Relaxed point defects in FeGa3 (P42/mnm)

Each is one defect in a periodic cell, named by the atoms that it adds and removes. Nearby atoms may have rearranged, and its site needn't be the most stable one. Unless it was free, the lattice is the bulk crystal's, which may come from another functional.

Mn in place of one Fe atom (Fe15Ga48Mn, charge +3, atomic moments summing to 2 μB), loosely relaxed in r2SCAN:
64
Lattice="6.1845 6.1845 -6.4964 6.1845 -6.1845 -6.4964 -6.1845 6.1845 -6.4964" pbc="T T T"
Ga 5.18 7.181 -17.878
Ga 6.192 3.073 -16.207
Ga 3.076 6.194 -16.212
Ga 2.107 2.13 -14.742
Ga 8.322 2.129 -14.697
Ga 4.053 4.042 -14.699
Ga 2.081 8.302 -14.681
Mn 0.865 0.862 -13.002
Fe 7.157 0.962 -12.996
Ga 6.188 3.087 -13.041
Fe 5.219 5.217 -12.998
Ga 3.088 6.188 -12.998
Fe 0.962 7.16 -12.995
Ga -0.014 9.284 -12.956
Ga 5.205 0.956 -11.469
Ga 0.964 5.212 -11.468
Ga 5.216 7.138 -11.459
Ga 1.004 -0.987 -11.373
Ga 7.157 -0.947 -11.45
Ga -0.961 7.145 -11.447
Ga 2.087 2.109 -11.283
Ga 8.284 2.104 -11.314
Ga 4.072 4.053 -11.342
Ga 2.113 8.329 -11.286
Ga 6.194 3.082 -9.774
Fe 8.368 3.997 -9.769
Ga 3.074 6.195 -9.769
Fe 4.048 8.314 -9.771
Fe 2.136 -2.13 -9.721
Fe 8.317 -2.114 -9.749
Ga 3.11 -0.004 -9.734
Fe -2.188 2.189 -9.726
Fe 4.018 2.177 -9.745
Ga -0.006 3.109 -9.724
Fe 2.173 4.016 -9.745
Fe -2.123 8.306 -9.747
Ga 4.064 -2.131 -8.209
Ga 2.111 2.129 -8.161
Ga -2.095 4.08 -8.179
Ga 4.101 4.085 -8.211
Ga 5.182 7.174 -8.119
Ga 0.972 -0.952 -8.032
Ga 7.145 -0.958 -8.04
Ga -0.963 0.963 -8.02
Ga 5.219 0.975 -8.031
Ga 0.984 5.226 -8.025
Ga -0.97 7.13 -8.043
Ga 6.148 -3.089 -6.535
Fe 5.217 -0.957 -6.498
Ga 3.096 0.012 -6.496
Fe 0.968 0.972 -6.494
Ga 0.005 3.098 -6.454
Fe -0.958 5.219 -6.498
Fe 5.303 5.3 -6.492
Ga -3.083 6.168 -6.497
Ga 3.093 6.165 -6.499
Ga 0.965 -0.96 -4.976
Ga 4.094 -2.101 -4.812
Ga 2.133 2.143 -4.788
Ga -2.128 4.052 -4.794
Ga 4.082 4.064 -4.75
Ga 3.104 0 -3.275
Ga -0.003 3.114 -3.282
Ga 1.008 -0.992 -1.618

Mn in place of one Fe atom (Fe15Ga48Mn, charge +1, atomic moments summing to 2 μB), relaxed in r2SCAN:
64
Lattice="6.1845 6.1845 -6.4964 6.1845 -6.1845 -6.4964 -6.1845 6.1845 -6.4964" pbc="T T T"
Ga 5.184 7.178 -17.883
Ga 6.189 3.076 -16.21
Ga 3.076 6.192 -16.207
Fe 4.054 8.311 -16.221
Ga 2.112 2.124 -14.734
Ga 8.32 2.132 -14.7
Ga 4.049 4.04 -14.694
Ga 2.12 8.334 -14.7
Ga 5.221 7.14 -14.521
Mn 0.868 0.869 -12.995
Fe 7.157 0.971 -12.995
Ga 6.185 3.09 -12.995
Fe 5.214 5.209 -12.995
Ga 3.089 6.191 -12.995
Fe 0.962 7.168 -12.995
Ga 7.155 -0.949 -11.459
Ga 5.216 0.95 -11.46
Ga 0.962 5.227 -11.462
Ga -0.961 7.145 -11.458
Ga 5.221 7.139 -11.468
Ga 1.006 -0.979 -11.38
Ga 2.113 2.124 -11.257
Ga 8.32 2.132 -11.29
Ga 4.05 4.04 -11.296
Ga 2.12 8.334 -11.289
Ga 6.189 3.076 -9.78
Ga 3.077 6.191 -9.782
Fe 4.054 8.31 -9.768
Fe 2.128 -2.125 -9.723
Fe 8.313 -2.115 -9.75
Ga 3.11 -0.001 -9.712
Fe 4.062 2.123 -9.745
Ga -0.002 3.114 -9.713
Fe 2.129 4.069 -9.744
Fe -2.123 8.308 -9.748
Ga 4.06 -2.139 -8.206
Ga 2.133 2.144 -8.203
Ga -2.13 4.051 -8.205
Ga 4.074 4.065 -8.235
Ga 5.184 7.177 -8.108
Ga 0.964 -0.954 -8.023
Ga 7.147 -0.957 -8.03
Ga 5.223 0.961 -8.034
Ga 0.971 5.235 -8.034
Ga -0.969 7.134 -8.032
Ga 6.153 -3.086 -6.499
Fe 5.217 -0.967 -6.498
Ga 3.093 0.005 -6.499
Fe 0.971 0.978 -6.498
Ga 0.005 3.094 -6.499
Ga 6.177 3.098 -6.499
Fe -0.961 5.209 -6.498
Fe 5.299 5.298 -6.499
Ga -3.082 6.155 -6.498
Ga 3.09 6.18 -6.499
Ga 0.964 -0.955 -4.974
Ga 4.06 -2.138 -4.791
Ga 2.133 2.144 -4.794
Ga -2.13 4.051 -4.792
Ga 4.074 4.066 -4.761
Fe 2.129 -2.126 -3.274
Ga 3.109 -0.001 -3.284
Ga -0.002 3.113 -3.284
Ga 1.007 -0.979 -1.617

Mn in place of one Fe atom (Fe15Ga48Mn, atomic moments summing to 1.1 μB), relaxed in r2SCAN:
64
Lattice="6.1845 6.1845 -6.4964 6.1845 -6.1845 -6.4964 -6.1845 6.1845 -6.4964" pbc="T T T"
Ga 5.211 7.146 -17.898
Ga 6.187 3.089 -16.234
Ga 3.089 6.189 -16.229
Fe 4.055 8.307 -16.225
Ga 2.123 2.136 -14.711
Ga 8.316 2.134 -14.707
Ga 4.053 4.042 -14.701
Ga 2.122 8.33 -14.705
Ga 5.221 7.141 -14.524
Ga 9.274 0.007 -12.996
Mn 0.926 0.927 -12.994
Fe 7.154 0.975 -12.995
Ga 6.185 3.092 -12.996
Fe 5.217 5.211 -12.995
Ga 3.091 6.188 -12.995
Fe 0.967 7.165 -12.995
Ga 7.154 -0.95 -11.458
Ga 5.217 0.952 -11.46
Ga 0.962 5.227 -11.462
Ga -0.961 7.143 -11.457
Ga 5.221 7.14 -11.466
Ga 0.967 -0.958 -11.398
Ga 2.124 2.134 -11.278
Ga 8.316 2.134 -11.283
Ga 4.053 4.041 -11.289
Ga 2.122 8.33 -11.284
Ga 6.187 3.088 -9.757
Ga 3.09 6.188 -9.761
Fe 4.054 8.307 -9.765
Fe 2.128 -2.121 -9.728
Fe 8.311 -2.111 -9.749
Ga 3.093 0.004 -9.735
Fe 4.065 2.12 -9.744
Ga 0.003 3.095 -9.735
Fe 2.127 4.073 -9.745
Fe -2.119 8.305 -9.75
Ga 4.057 -2.134 -8.212
Ga 2.134 2.145 -8.21
Ga -2.125 4.047 -8.211
Ga 4.069 4.06 -8.22
Ga 5.212 7.145 -8.091
Ga 0.965 -0.953 -8.026
Ga 7.147 -0.957 -8.031
Ga 5.224 0.96 -8.036
Ga 0.97 5.234 -8.036
Ga -0.968 7.136 -8.033
Ga 6.138 -3.083 -6.499
Fe 5.212 -0.963 -6.498
Ga 3.093 0.011 -6.499
Fe 0.971 0.98 -6.499
Ga 0.008 3.094 -6.499
Ga 6.181 3.095 -6.499
Fe -0.957 5.205 -6.498
Fe 5.239 5.24 -6.499
Ga -3.08 6.139 -6.497
Ga 0.965 -0.954 -4.971
Ga 4.058 -2.134 -4.784
Ga 2.133 2.146 -4.786
Ga -2.124 4.047 -4.786
Ga 4.069 4.061 -4.777
Fe 2.128 -2.122 -3.269
Ga 3.093 0.004 -3.263
Ga 0.003 3.095 -3.261
Ga 0.967 -0.958 -1.6

Mn in place of one Fe atom (Fe35Ga108Mn, charge -1), relaxed in r2SCAN:
144
Lattice="6.1845 -12.369 0 12.369 0 -6.4964 0 6.1845 12.9927" pbc="T T T"
Ga 17.593 -11.399 -4.963
Ga 13.328 -7.143 -4.962
Ga 14.498 -10.235 -4.781
Ga 16.421 -8.316 -4.78
Ga 14.495 -4.049 -4.781
Ga 10.229 -2.139 -4.786
Ga 12.367 -3.087 -3.26
Ga 9.28 0 -3.259
Fe 16.42 -10.243 -3.239
Ga 12.367 -9.274 -3.249
Fe 14.484 -8.301 -3.245
Ga 15.461 -6.185 -3.247
Fe 10.246 -4.067 -3.247
Fe 8.3 -2.121 -3.244
Ga 14.495 -10.237 -1.711
Ga 10.236 -8.322 -1.715
Ga 16.422 -8.319 -1.711
Ga 8.313 -4.053 -1.712
Ga 14.497 -4.053 -1.71
Ga 10.237 -2.135 -1.718
Ga 11.404 -11.412 -1.539
Ga 7.14 -7.149 -1.535
Ga 13.323 -7.144 -1.533
Ga 11.405 -5.224 -1.533
Ga 7.141 -0.963 -1.533
Ga 13.325 -0.962 -1.538
Ga 11.405 0.96 -1.538
Mn 7.145 -11.405 -0.003
Ga 6.174 -9.276 0
Ga 12.364 -9.278 0
Fe 5.207 -7.15 0.002
Fe 11.393 -7.156 0.004
Ga 3.089 -6.181 0
Ga 9.274 -6.186 0
Ga 15.459 -6.181 0.002
Fe 7.155 -5.215 0
Fe 13.335 -5.216 -0.001
Ga 6.183 -3.094 0
Ga 12.366 -3.094 -0.002
Fe 5.213 -0.974 0.003
Fe 11.392 -0.972 -0.001
Ga 3.091 0 0.001
Ga 9.273 0.003 -0.004
Fe 7.151 0.969 -0.001
Fe 13.337 0.968 -0.007
Ga 7.14 -7.148 1.538
Ga 13.327 -7.145 1.534
Ga 5.222 -5.225 1.535
Ga 11.409 -5.228 1.538
Ga 0.967 -0.958 1.534
Ga 7.142 -0.961 1.535
Ga 13.327 -0.962 1.53
Ga 5.219 0.959 1.536
Ga 11.41 0.958 1.533
Ga 8.316 -10.224 1.7
Ga 10.231 -8.323 1.713
Ga 16.416 -8.321 1.709
Ga 8.31 -4.056 1.718
Ga 14.492 -4.054 1.715
Ga 4.051 -2.134 1.715
Ga 10.232 -2.135 1.709
Ga 8.311 2.131 1.714
Ga 6.185 -9.288 3.238
Fe 14.485 -8.306 3.244
Fe 10.247 -4.063 3.248
Fe 16.421 -4.057 3.236
Ga 6.184 -3.096 3.249
Ga 12.366 -3.09 3.248
Fe 8.303 -2.122 3.25
Fe 14.483 -2.117 3.246
Ga 3.078 0.004 3.235
Ga 9.272 0 3.247
Fe 10.246 2.117 3.241
Ga 6.182 3.093 3.25
Fe 8.302 -8.299 3.258
Ga 9.277 -6.185 3.251
Ga 15.468 -6.185 3.257
Fe 4.066 -4.067 3.25
Fe 2.124 -2.131 3.258
Fe 4.066 2.122 3.255
Ga 12.365 3.102 3.255
Ga 10.236 -8.316 4.785
Ga 14.502 -4.051 4.781
Ga 8.318 -4.05 4.79
Ga 4.053 -2.131 4.781
Ga 10.239 -2.13 4.779
Ga 2.13 2.134 4.78
Ga 8.317 2.138 4.784
Ga 10.234 4.049 4.779
Ga 7.138 -7.142 4.963
Ga 13.327 -7.145 4.961
Ga 5.222 -5.223 4.966
Ga 11.406 -5.223 4.964
Ga 17.592 -5.219 4.959
Ga 7.141 -0.956 4.959
Ga 13.328 -0.959 4.96
Ga 5.223 0.96 4.961
Ga 11.408 0.961 4.958
Fe 5.209 -7.154 6.501
Fe 11.397 -7.153 6.499
Ga 9.275 -6.187 6.502
Ga 15.459 -6.19 6.496
Fe 7.155 -5.213 6.499
Fe 13.341 -5.213 6.492
Ga 6.184 -3.091 6.5
Ga 12.37 -3.092 6.497
Fe 5.213 -0.969 6.496
Fe 11.396 -0.969 6.495
Ga 3.09 -0.002 6.492
Ga 9.275 -0.002 6.497
Fe 7.158 0.973 6.492
Fe 13.339 0.971 6.494
Ga -0.001 3.092 6.495
Ga 6.182 3.093 6.495
Ga 12.361 3.092 6.496
Fe 11.374 5.192 6.498
Ga 7.143 -7.146 8.033
Ga 5.224 -5.223 8.034
Ga 11.41 -5.222 8.029
Ga 7.144 -0.96 8.029
Ga 5.225 0.958 8.029
Ga 11.407 0.96 8.031
Ga 7.143 5.227 8.034
Ga 8.311 -4.051 8.218
Ga 4.051 -2.135 8.205
Ga 10.235 -2.133 8.205
Ga 2.126 2.131 8.207
Ga 8.314 2.136 8.21
Ga 4.049 4.052 8.206
Fe 10.252 -4.063 9.735
Fe 8.303 -2.115 9.739
Ga 3.089 0 9.743
Ga 9.275 0 9.744
Fe 4.065 2.117 9.74
Ga 6.182 3.091 9.743
Fe 2.123 4.054 9.735
Ga 9.262 -6.181 9.759
Ga 6.185 -3.102 9.758
Ga 8.322 -4.038 11.296
Ga 4.053 -2.131 11.273
Ga 2.126 2.136 11.276
Ga 4.054 4.051 11.275
Ga 5.222 0.96 11.457
Ga 0.965 5.222 11.461

One Fe vacancy (Fe15Ga48, charge -2), relaxed in r2SCAN:
63
Lattice="6.1845 6.1845 -6.4964 6.1845 -6.1845 -6.4964 -6.1845 6.1845 -6.4964" pbc="T T T"
Fe 4.065 8.3 -16.267
Ga 6.174 3.122 -16.21
Ga 3.11 6.175 -16.215
Ga 8.329 2.135 -14.717
Ga 2.127 8.348 -14.713
Ga 4.027 4.024 -14.638
Ga 2.128 2.149 -14.436
Fe 7.161 0.982 -12.998
Ga 6.219 3.114 -12.997
Fe 5.247 5.242 -12.997
Ga 3.114 6.225 -12.996
Fe 0.978 7.176 -12.999
Ga 0.016 9.289 -13
Ga 2.127 2.151 -11.556
Ga 0.951 -0.871 -11.52
Ga -0.908 0.941 -11.525
Ga 5.194 0.947 -11.501
Ga 0.961 5.207 -11.505
Ga 7.155 -0.963 -11.434
Ga 4.027 4.025 -11.357
Ga -0.973 7.149 -11.432
Ga 8.33 2.132 -11.277
Ga 2.123 8.351 -11.282
Ga 3.005 0.051 -9.871
Ga 0.049 2.998 -9.878
Fe 2.125 -2.105 -9.764
Fe 4.054 2.128 -9.788
Ga 6.176 3.118 -9.787
Fe 2.13 4.061 -9.784
Ga 3.108 6.176 -9.78
Fe 8.314 -2.123 -9.715
Fe -2.13 8.312 -9.713
Fe 4.064 8.3 -9.729
Ga 6.233 -3.187 -9.619
Ga -3.178 6.235 -9.632
Ga 2.11 2.126 -8.266
Ga 4.025 -2.059 -8.249
Ga -2.053 4.013 -8.246
Ga 4.038 4.026 -8.223
Ga -0.951 0.968 -8.05
Ga 5.21 0.964 -8.068
Ga 0.968 5.222 -8.066
Ga 7.145 -0.976 -7.996
Ga 0.98 -0.936 -8.046
Ga -0.992 7.131 -7.998
Ga 5.961 -3.158 -6.505
Fe 5.19 -0.926 -6.501
Ga 3.094 0.052 -6.5
Fe 0.983 0.993 -6.501
Ga 0.05 3.096 -6.5
Fe -0.924 5.185 -6.501
Fe 5.169 5.162 -6.503
Ga -3.155 5.974 -6.5
Ga 3.092 6.186 -6.505
Ga 0.979 -0.937 -4.955
Ga -0.952 0.969 -4.952
Ga 4.027 -2.062 -4.755
Ga -2.053 4.013 -4.755
Ga 4.039 4.026 -4.781
Ga 2.11 2.127 -4.736
Fe 2.126 -2.106 -3.238
Ga 0.95 -0.871 -1.487
Ga -0.909 0.946 -1.475

One Fe vacancy (Fe15Ga48, charge +1, atomic moments summing to 0.9 μB), relaxed in r2SCAN:
63
Lattice="6.1845 6.1845 -6.4964 6.1845 -6.1845 -6.4964 -6.1845 6.1845 -6.4964" pbc="T T T"
Ga 5.203 7.12 -17.939
Ga 6.176 3.097 -16.21
Ga 3.076 6.177 -16.211
Fe 4.057 8.299 -16.247
Ga 8.314 2.136 -14.71
Ga 4.038 4.041 -14.677
Ga 2.117 8.332 -14.709
Ga 2.11 2.12 -14.646
Ga 5.221 7.146 -14.53
Ga 3.043 0.059 -12.996
Fe 7.153 0.977 -12.999
Ga 0.111 3.045 -12.996
Ga 6.19 3.098 -12.999
Fe 5.219 5.22 -12.998
Ga 3.095 6.205 -12.998
Fe 0.963 7.168 -12.998
Ga 7.144 -0.964 -11.456
Ga 0.975 -0.936 -11.476
Ga 5.218 0.953 -11.467
Ga 0.961 5.24 -11.462
Ga -0.975 7.138 -11.455
Ga 5.222 7.145 -11.464
Ga 2.115 2.124 -11.353
Ga 8.313 2.135 -11.285
Ga 4.041 4.042 -11.319
Ga 2.115 8.334 -11.287
Fe 2.121 -2.109 -9.755
Ga 3.075 0.015 -9.772
Fe 4.05 2.131 -9.759
Ga 0.009 3.063 -9.78
Ga 6.177 3.096 -9.784
Fe 2.126 4.053 -9.761
Ga 3.075 6.178 -9.785
Fe 8.311 -2.131 -9.739
Fe -2.135 8.314 -9.741
Fe 4.056 8.298 -9.748
Ga 4.064 -2.135 -8.209
Ga 2.121 2.134 -8.215
Ga 4.043 4.04 -8.211
Ga -2.12 4.054 -8.209
Ga 5.205 7.121 -8.057
Ga 0.964 -0.948 -8.035
Ga 7.146 -0.945 -8.037
Ga 5.208 0.954 -8.044
Ga 0.959 5.219 -8.042
Ga -0.969 7.138 -8.032
Fe 5.222 -0.982 -6.502
Ga 3.095 -0.005 -6.502
Fe 0.973 0.979 -6.501
Ga 0.003 3.099 -6.501
Ga 6.187 3.091 -6.504
Fe -0.965 5.217 -6.501
Fe 5.258 5.267 -6.503
Ga 3.076 6.181 -6.503
Ga 0.964 -0.949 -4.967
Ga 4.065 -2.134 -4.792
Ga 2.12 2.134 -4.786
Ga 4.044 4.041 -4.791
Ga -2.119 4.054 -4.792
Fe 2.121 -2.11 -3.249
Ga 3.073 0.014 -3.233
Ga 0.009 3.064 -3.225
Ga 0.978 -0.935 -1.528

One Fe vacancy (Fe15Ga48, charge -1, atomic moments summing to 1 μB), relaxed in r2SCAN:
63
Lattice="6.1845 6.1845 -6.4964 6.1845 -6.1845 -6.4964 -6.1845 6.1845 -6.4964" pbc="T T T"
Ga 5.242 7.117 -17.984
Fe 4.06 8.295 -16.262
Ga 6.171 3.118 -16.207
Ga 3.095 6.172 -16.211
Ga 8.321 2.135 -14.715
Ga 2.121 8.34 -14.712
Ga 4.032 4.031 -14.646
Ga 2.14 2.155 -14.482
Fe 7.154 0.983 -12.999
Ga 6.208 3.112 -12.997
Fe 5.24 5.239 -12.997
Ga 3.111 6.22 -12.996
Fe 0.972 7.168 -12.999
Ga 0.014 9.281 -13
Ga 0.956 -0.902 -11.502
Ga 5.206 0.953 -11.489
Ga 2.141 2.155 -11.514
Ga 0.962 5.225 -11.485
Ga 7.146 -0.966 -11.441
Ga -0.977 7.143 -11.44
Ga 8.321 2.133 -11.279
Ga 4.033 4.033 -11.347
Ga 2.119 8.343 -11.284
Ga 0.04 3.004 -9.862
Fe 2.121 -2.105 -9.764
Ga 3.022 0.043 -9.849
Fe 4.053 2.129 -9.776
Ga 6.172 3.114 -9.788
Fe 2.125 4.056 -9.777
Ga 3.093 6.173 -9.782
Fe 8.309 -2.129 -9.723
Ga -3.161 6.227 -9.652
Fe -2.131 8.313 -9.723
Fe 4.059 8.295 -9.734
Ga 6.224 -3.18 -9.639
Ga 2.11 2.125 -8.252
Ga 4.035 -2.085 -8.233
Ga -2.07 4.022 -8.234
Ga 4.031 4.026 -8.218
Ga 5.206 0.957 -8.06
Ga 0.96 5.218 -8.059
Ga 7.145 -0.958 -8.017
Ga 0.976 -0.938 -8.041
Ga -0.955 0.969 -8.042
Ga -0.978 7.138 -8.012
Ga 5.243 7.118 -8.012
Ga 6.124 -3.148 -6.504
Fe 5.203 -0.952 -6.501
Ga 3.096 0.032 -6.5
Fe 0.983 0.99 -6.501
Ga 0.038 3.098 -6.5
Fe -0.942 5.198 -6.501
Fe 5.197 5.207 -6.503
Ga -3.148 6.093 -6.501
Ga 3.077 6.189 -6.503
Ga 0.976 -0.94 -4.961
Ga -0.954 0.968 -4.958
Ga 4.037 -2.085 -4.769
Ga 2.111 2.126 -4.751
Ga -2.07 4.023 -4.766
Ga 4.032 4.026 -4.786
Fe 2.122 -2.107 -3.239
Ga 0.957 -0.903 -1.502

One Fe vacancy (Fe15Ga48, charge -3, atomic moments summing to 1 μB), relaxed in r2SCAN:
63
Lattice="6.1845 6.1845 -6.4964 6.1845 -6.1845 -6.4964 -6.1845 6.1845 -6.4964" pbc="T T T"
Fe 4.06 8.295 -16.259
Ga 6.172 3.126 -16.221
Ga 3.103 6.175 -16.229
Ga 8.329 2.136 -14.717
Ga 2.127 8.343 -14.717
Ga 4.025 4.022 -14.64
Ga 2.12 2.137 -14.448
Fe 7.159 0.983 -13.003
Ga 6.215 3.111 -12.993
Fe 5.242 5.238 -12.997
Ga 3.11 6.215 -12.996
Fe 0.983 7.172 -13
Ga 0.961 -0.866 -11.517
Ga -0.908 0.947 -11.516
Ga 5.206 0.937 -11.487
Ga 2.119 2.132 -11.544
Ga 0.956 5.209 -11.498
Ga 7.147 -0.958 -11.428
Ga -0.969 7.143 -11.429
Ga 8.327 2.129 -11.279
Ga 4.023 4.025 -11.349
Ga 2.122 8.345 -11.282
Ga 3.014 0.045 -9.887
Ga 0.044 3 -9.882
Fe 2.119 -2.11 -9.76
Fe 4.066 2.125 -9.778
Ga 6.177 3.124 -9.772
Fe 2.121 4.07 -9.781
Ga 3.1 6.181 -9.763
Fe 8.317 -2.129 -9.716
Fe -2.126 8.312 -9.717
Fe 4.06 8.302 -9.743
Ga 6.227 -3.186 -9.617
Ga -3.17 6.23 -9.615
Ga 4.027 -2.051 -8.257
Ga 2.115 2.125 -8.266
Ga -2.057 4.016 -8.248
Ga 4.041 4.033 -8.218
Ga 5.215 0.955 -8.073
Ga 0.964 5.227 -8.07
Ga 7.137 -0.971 -8.008
Ga 0.98 -0.937 -8.045
Ga -0.954 0.967 -8.05
Ga -0.984 7.131 -8.004
Ga 5.979 -3.163 -6.507
Fe 5.193 -0.932 -6.499
Ga 3.099 0.054 -6.504
Fe 0.979 0.993 -6.5
Ga 0.05 3.1 -6.502
Ga 6.194 3.098 -6.51
Fe -0.93 5.185 -6.506
Fe 5.185 5.171 -6.495
Ga -3.161 6.02 -6.496
Ga 3.093 6.181 -6.507
Ga 0.984 -0.939 -4.959
Ga -0.954 0.965 -4.953
Ga 4.028 -2.058 -4.752
Ga -2.056 4.02 -4.758
Ga 4.041 4.028 -4.784
Ga 2.112 2.12 -4.734
Fe 2.125 -2.11 -3.248
Ga 0.966 -0.862 -1.486
Ga -0.916 0.952 -1.479

One Ga vacancy (Fe16Ga47, charge +1), relaxed in r2SCAN:
63
Lattice="6.1845 6.1845 -6.4964 6.1845 -6.1845 -6.4964 -6.1845 6.1845 -6.4964" pbc="T T T"
Fe 4.049 8.307 -16.269
Ga 8.288 2.13 -14.713
Ga 4.076 4.052 -14.714
Ga 2.117 8.31 -14.706
Ga 2.119 2.161 -14.647
Ga 7.139 5.221 -14.544
Ga 9.275 0.01 -12.999
Fe 1.02 0.946 -12.997
Fe 7.155 0.961 -12.997
Ga 6.182 3.092 -12.998
Fe 5.209 5.221 -12.998
Ga 3.088 6.171 -12.997
Fe 0.961 7.125 -12.998
Ga 5.224 0.962 -11.451
Ga 7.142 5.221 -11.452
Ga 0.968 -0.963 -11.449
Ga 7.142 -0.972 -11.448
Ga -0.92 0.954 -11.436
Ga 0.913 5.229 -11.434
Ga -0.973 7.146 -11.449
Ga 8.288 2.13 -11.281
Ga 2.12 2.162 -11.35
Ga 4.077 4.053 -11.281
Ga 2.115 8.308 -11.288
Ga -0.003 3.091 -9.862
Fe 2.136 -2.134 -9.753
Ga 6.182 3.092 -9.753
Fe 2.131 4.06 -9.772
Fe -2.142 8.316 -9.753
Fe 8.314 -2.124 -9.726
Ga 3.089 -0.001 -9.75
Ga 9.274 -0.001 -9.75
Fe 4.043 2.132 -9.745
Ga 3.091 6.183 -9.749
Fe 4.048 8.307 -9.726
Ga -0.002 9.274 -9.747
Ga 6.182 -3.093 -9.642
Ga 2.096 2.136 -8.235
Ga -2.103 4.048 -8.236
Ga 4.064 4.057 -8.21
Ga 4.059 -2.163 -8.15
Ga 7.099 -0.956 -8.063
Ga 0.957 5.213 -8.052
Ga -0.964 0.971 -8.05
Ga 5.212 0.961 -8.05
Ga -0.963 7.147 -8.046
Fe 5.158 -0.947 -6.501
Ga 3.065 0.011 -6.502
Fe 0.958 0.975 -6.501
Ga -0.003 3.091 -6.502
Ga 6.183 3.091 -6.501
Fe -0.964 5.208 -6.502
Fe 5.219 5.241 -6.5
Ga -3.071 6.172 -6.5
Ga -0.962 0.97 -4.951
Ga 4.057 -2.161 -4.851
Ga 2.098 2.135 -4.767
Ga -2.105 4.047 -4.768
Ga 4.063 4.058 -4.791
Ga 3.089 -0.001 -3.252
Fe 2.136 -2.133 -3.249
Ga 0.968 -0.963 -1.553
Ga -0.918 0.956 -1.566

One Ga vacancy (Fe16Ga47, charge +3), loosely relaxed in r2SCAN:
63
Lattice="6.1845 6.1845 -6.4964 6.1845 -6.1845 -6.4964 -6.1845 6.1845 -6.4964" pbc="T T T"
Ga 7.168 5.196 -17.932
Ga 5.252 7.113 -17.938
Fe 4.05 8.304 -16.286
Ga 6.181 3.134 -16.153
Ga 8.312 2.14 -14.674
Ga 4.039 4.083 -14.687
Ga 2.109 8.303 -14.749
Ga 2.123 2.16 -14.608
Fe 1.009 0.901 -12.996
Fe 7.158 0.957 -12.998
Ga 6.163 3.102 -12.998
Fe 5.191 5.251 -12.998
Ga 3.092 6.254 -12.991
Fe 0.819 6.986 -12.999
Ga 0.08 9.267 -13.001
Ga 5.225 0.957 -11.472
Ga 7.14 -0.98 -11.45
Ga 2.121 2.162 -11.388
Ga 0.933 5.111 -11.412
Ga 8.315 2.145 -11.327
Ga 4.038 4.082 -11.31
Ga -1.04 7.232 -11.34
Ga 2.111 8.307 -11.25
Ga 3.064 0.006 -9.801
Ga 9.268 -0.008 -9.793
Fe 4.041 2.156 -9.794
Ga 0.001 3.022 -9.844
Ga 6.18 3.134 -9.843
Fe 2.111 4.046 -9.776
Ga 6.187 -3.16 -9.65
Fe 2.146 -2.139 -9.721
Fe 8.297 -2.138 -9.724
Ga -3.119 6.192 -9.697
Ga 3.083 6.176 -9.708
Fe -2.143 8.34 -9.705
Fe 4.051 8.304 -9.71
Ga 5.147 1.044 -8.162
Ga 2.093 2.136 -8.238
Ga -2.091 4.038 -8.243
Ga 4.066 4.032 -8.21
Ga 4.112 -2.13 -8.101
Ga 7.125 -1.067 -8.086
Ga -0.97 0.972 -8.058
Ga 5.254 7.114 -8.057
Ga 0.971 -0.95 -8.028
Ga 0.956 5.206 -8.05
Ga -0.962 7.143 -8.026
Fe 5.279 -0.646 -6.499
Ga 3.06 0.041 -6.5
Fe 0.959 0.974 -6.501
Ga -0.002 3.087 -6.504
Fe -0.959 5.198 -6.502
Fe 5.232 5.198 -6.501
Ga -3.072 6.139 -6.498
Ga 3.092 6.155 -6.499
Ga 0.97 -0.949 -4.973
Ga 4.111 -2.13 -4.899
Ga -0.966 0.974 -4.943
Ga 2.093 2.136 -4.763
Ga -2.089 4.04 -4.76
Ga 4.066 4.029 -4.794
Fe 2.146 -2.137 -3.281
Ga 0.985 -0.986 -1.565

One Ga vacancy (Fe16Ga47, charge +4, atomic moments summing to 0.7 μB), loosely relaxed in r2SCAN:
63
Lattice="6.1845 6.1845 -6.4964 6.1845 -6.1845 -6.4964 -6.1845 6.1845 -6.4964" pbc="T T T"
Ga 7.154 5.194 -17.884
Fe 4 8.357 -16.251
Ga 6.173 3.102 -16.158
Ga 2.082 2.149 -14.671
Ga 4.035 4.052 -14.675
Ga 2.08 8.299 -14.694
Ga 8.323 2.138 -14.627
Ga 5.203 7.157 -14.537
Fe 0.932 0.887 -13.011
Fe 7.145 0.957 -12.996
Ga 6.17 3.093 -13.017
Fe 5.221 5.234 -13.005
Ga 3.092 6.208 -13.007
Fe 0.858 7.053 -12.999
Ga 0.006 9.267 -12.985
Ga 5.181 0.957 -11.486
Ga -0.959 1.06 -11.463
Ga 0.975 5.047 -11.489
Ga 5.202 7.153 -11.461
Ga 7.136 -0.96 -11.438
Ga 2.064 2.149 -11.371
Ga 8.316 2.137 -11.365
Ga 4.034 4.052 -11.37
Ga -0.982 7.183 -11.35
Ga 2.084 8.291 -11.302
Ga 3.079 0.004 -9.755
Ga 9.259 -0.005 -9.766
Fe 4.008 2.178 -9.787
Ga 0 3.058 -9.775
Ga 6.176 3.114 -9.841
Fe 2.163 4.014 -9.752
Fe 2.178 -2.177 -9.717
Fe 8.313 -2.138 -9.743
Ga 3.091 6.181 -9.73
Fe -2.139 8.33 -9.716
Fe 4.004 8.356 -9.748
Ga 2.116 2.152 -8.17
Ga -2.106 4.043 -8.176
Ga 4.094 4.067 -8.186
Ga 4.137 -2.155 -8.117
Ga 5.182 1.013 -8.137
Ga 7.143 5.189 -8.116
Ga 7.144 -1.122 -8.027
Ga 1.01 -0.947 -8.009
Ga 0.968 5.212 -8.045
Ga -0.99 7.128 -8.028
Fe 5.291 -0.787 -6.5
Ga 3.098 0.109 -6.484
Fe 0.958 0.985 -6.496
Ga 0.006 3.098 -6.486
Fe -0.963 5.208 -6.502
Fe 5.267 5.256 -6.492
Ga -3.097 6.108 -6.509
Ga 3.076 6.146 -6.488
Ga 1.006 -0.949 -4.992
Ga 4.132 -2.153 -4.886
Ga 2.121 2.154 -4.79
Ga -2.109 4.039 -4.829
Ga 4.091 4.064 -4.771
Fe 2.181 -2.172 -3.283
Ga 3.088 0.012 -3.247
Ga 0.01 3.061 -3.225
Ga -0.966 1.058 -1.537
